Relaxed structures from a DFT study of Al on Si's site next to C on Si's site in SiO2 (P3221)

They can include metastable forms, forms that only their symmetry keeps from distorting, and reference structures, such as a clean host or a free molecule. Many lattices were held, and may come from another functional. Learned potentials proposed many of the starting structures, and made any amorphous part.

A supercell with the defect (1 Al, 1 C, 96 O and 46 Si atoms, net moment 1 μB), relaxed in HSE06:
144
Lattice="-12.2981 4.2602 0 -2.4596 -12.7805 0 7.3788 4.2602 10.8321" pbc="T T T"
Si -8.548 -6.289 0.023
Si -3.539 -6.212 0.01
Si -10.994 -2.025 0.016
Si -1.132 -1.953 0.035
O -7.054 -6.077 0.602
O -11.888 -5.91 0.633
O -9.534 -1.797 0.644
O -4.624 -1.748 0.637
O -7.125 2.549 0.642
O -4.685 -10.254 0.66
O -2.151 -5.942 0.746
O -11.994 2.557 0.703
O -4.61 -6.885 0.995
O -9.551 1.746 1.14
O -4.682 1.735 1.09
O -2.215 -10.938 1.185
O -9.485 -6.758 1.242
O -12.008 -2.493 1.182
O -7.073 -2.513 1.157
O -2.155 -2.459 1.172
Si -6.031 -6.585 1.736
Si -3.651 -10.749 1.804
Si -10.984 -6.482 1.804
Si -8.527 -2.281 1.807
Si -3.617 -2.233 1.801
Si -10.977 2.012 1.829
Si -6.109 2.017 1.775
Si -1.138 -6.512 1.878
O -4.094 -3.638 2.423
O -11.513 0.622 2.45
O -6.624 0.642 2.439
O -11.515 -7.871 2.452
O -6.54 -7.932 2.454
O -1.694 -7.898 2.462
O -9.04 -3.654 2.467
O -1.752 0.66 2.458
O -5.89 -5.447 2.868
O -5.993 3.129 2.941
O -3.631 -9.632 2.986
O -10.906 -5.419 3.03
O -1.053 -5.412 3.045
O 1.437 -1.169 3.019
O -8.465 -1.15 2.954
O -3.589 -1.13 2.975
Si -7.522 -8.516 3.598
Si -2.641 -8.537 3.611
Si -9.983 -4.259 3.63
Si -5.03 -4.281 3.566
Si -0.128 -4.234 3.637
Si -7.528 -0.014 3.6
Si -2.661 0.023 3.614
Si -9.936 4.261 3.63
O -8.451 -7.354 4.217
O -5.997 -3.158 4.2
O -10.926 -3.101 4.244
O -3.549 -7.374 4.254
O -1.063 -3.085 4.256
O -8.467 1.103 4.277
O -3.621 1.128 4.292
O 1.407 1.095 4.321
O -6.587 -0.657 4.746
O -1.7 -9.172 4.756
O -9.043 -4.852 4.806
O -4.12 -4.877 4.753
O 0.81 -4.844 4.8
O -1.717 -0.596 4.767
O -8.973 3.623 4.775
O -4.199 3.628 4.809
Si -8.542 -6.262 5.404
Si -3.615 -6.257 5.412
Si 1.287 -6.254 5.41
Si -6.073 -2.049 5.374
Si -1.181 -1.965 5.412
Si -8.573 2.212 5.436
Si -3.666 2.249 5.445
Si 1.285 2.249 5.436
O -9.54 -1.784 6.044
O -7.088 -6.051 6.055
O -2.158 -6.026 6.052
O -4.642 -1.795 6.058
O 0.254 -1.685 6.084
O -2.214 2.486 6.092
O 2.723 2.53 6.108
O -7.156 2.344 6.199
O -7.094 -2.572 6.511
O 2.669 -2.528 6.547
O -7.106 5.999 6.541
O -4.622 -6.754 6.566
O 0.292 -6.755 6.573
O -2.175 -2.498 6.558
O -4.661 1.742 6.629
O 0.26 1.765 6.586
Si -6.072 -6.513 7.219
Si -1.169 -6.531 7.218
Si -8.543 -2.374 7.157
Si -3.627 -2.288 7.217
Si 1.241 -2.247 7.223
Si -1.189 2.004 7.243
Si 3.754 1.992 7.221
Si -6.073 2.029 7.32
O -9.035 -3.744 7.829
O -4.094 -3.694 7.835
O 3.237 0.598 7.848
O -1.68 -7.918 7.855
O 0.7 -3.621 7.855
O -1.693 0.628 7.907
O -4.109 4.881 7.881
O -6.43 0.638 8.199
O 3.685 -5.455 8.325
O -6.023 -5.39 8.362
O -1.12 -5.422 8.385
O -3.554 -1.154 8.367
O 1.376 -1.159 8.407
O -1.117 3.138 8.388
O 3.851 3.072 8.417
O -6.016 3.187 8.422
Si 2.316 -8.542 9.03
Si -0.206 -4.266 9.026
Si -5.116 -4.207 8.992
Si -2.626 -0.03 9.049
Si 2.307 -0.002 9.018
Si -0.167 4.273 9.024
Si -5.031 4.3 9.063
C -7.064 0.516 9.327
O -6.034 -3.008 9.482
O 4.241 -2.928 9.532
O 1.389 -7.374 9.628
O -1.152 -3.15 9.692
O -3.579 1.104 9.698
O 1.387 1.139 9.673
O -5.952 5.44 9.715
O -1.081 5.437 9.653
O -4.221 -4.852 10.189
O 0.759 -4.88 10.16
O -1.68 -0.646 10.2
O 3.262 -0.626 10.169
O -6.718 -0.313 10.178
O -4.117 3.621 10.199
O 0.761 3.636 10.183
O 5.713 3.671 10.208
Si 1.278 -6.264 10.802
Al -6.059 -1.912 10.795
Si 1.3 2.265 10.828
Si -1.194 6.561 10.81
